Relaxed structures: F-43m GaAs(110) on Pm-3m PbTiO3(110)

1 cell of GaAs(110) on 1 of PbTiO3(110), with [1-10] along [001]; the film is strained by −1.6% and −1.6% in the plane and +1.0% along its normal. The learned potential PET-MAD placed the film on the substrate, for up to three pairs of terminations. DFT then relaxed up to 6 Å on each side of the interface, with the rest of the substrate held and the rest of the film rigid, and the same atoms of each slab alone.

The slab of Pm-3m PbTiO3(110) alone (21 O, 7 Pb and 7 Ti atoms), relaxed in r2SCAN+rVV10:
35
Lattice="3.9296 0 0 0 5.5573 0 0 0 33.6" pbc="T T F"
O 1.977 3.833 7.08
Pb 0.018 4.952 7.538
O 0.009 2.857 8.534
Ti 1.98 2.837 8.714
O 1.974 1.226 9.69
O 1.962 4.083 9.986
Ti 2.053 0.149 11.19
O 3.922 5.512 11.329
Pb 0.044 3.034 11.406
O 1.965 1.389 12.648
O 1.965 4.168 12.648
Pb 0 0 14.038
O 0 2.779 14.038
Ti 1.965 2.779 14.038
O 1.965 1.389 15.427
O 1.965 4.168 15.427
O 0 0 16.816
Ti 1.965 0 16.816
Pb 0 2.779 16.816
O 1.965 1.389 18.206
O 1.965 4.168 18.206
Pb 0 0 19.595
O 0 2.779 19.595
Ti 1.965 2.779 19.595
O 1.982 4.148 20.944
O 1.979 1.388 21.045
Pb 3.895 2.971 22.229
O 0.024 5.461 22.326
Ti 1.894 0.096 22.448
O 1.978 3.983 23.601
O 1.973 1.113 24.006
Ti 1.956 2.777 24.918
O 0.004 2.812 25.059
Pb 3.924 4.97 25.956
O 1.967 3.849 26.485

The strained slab of F-43m GaAs(110) alone (12 As and 12 Ga atoms), relaxed in r2SCAN+rVV10:
24
Lattice="3.9296 0 0 0 5.5573 0 0 0 35.84" pbc="T T F"
As 0.043 1.424 6.557
Ga 2.008 2.618 7.25
Ga 0.044 0.272 8.742
As 2.009 4.404 8.861
As 0.045 1.595 10.829
Ga 2.009 3.015 10.878
Ga 0.045 0.25 12.872
As 2.01 4.397 12.872
As 0.045 1.619 14.89
Ga 2.01 3.029 14.89
Ga 0.045 0.25 16.909
As 2.01 4.397 16.909
As 0.045 1.619 18.927
Ga 2.01 3.029 18.927
Ga 0.045 0.25 20.945
As 2.01 4.397 20.945
As 0.045 1.619 22.963
Ga 2.01 3.029 22.963
Ga 0.047 0.233 24.959
As 2.011 4.37 25
As 0.049 1.623 26.971
Ga 2.015 3.043 27.09
Ga 0.041 5.396 28.589
As 2.007 4.199 29.274
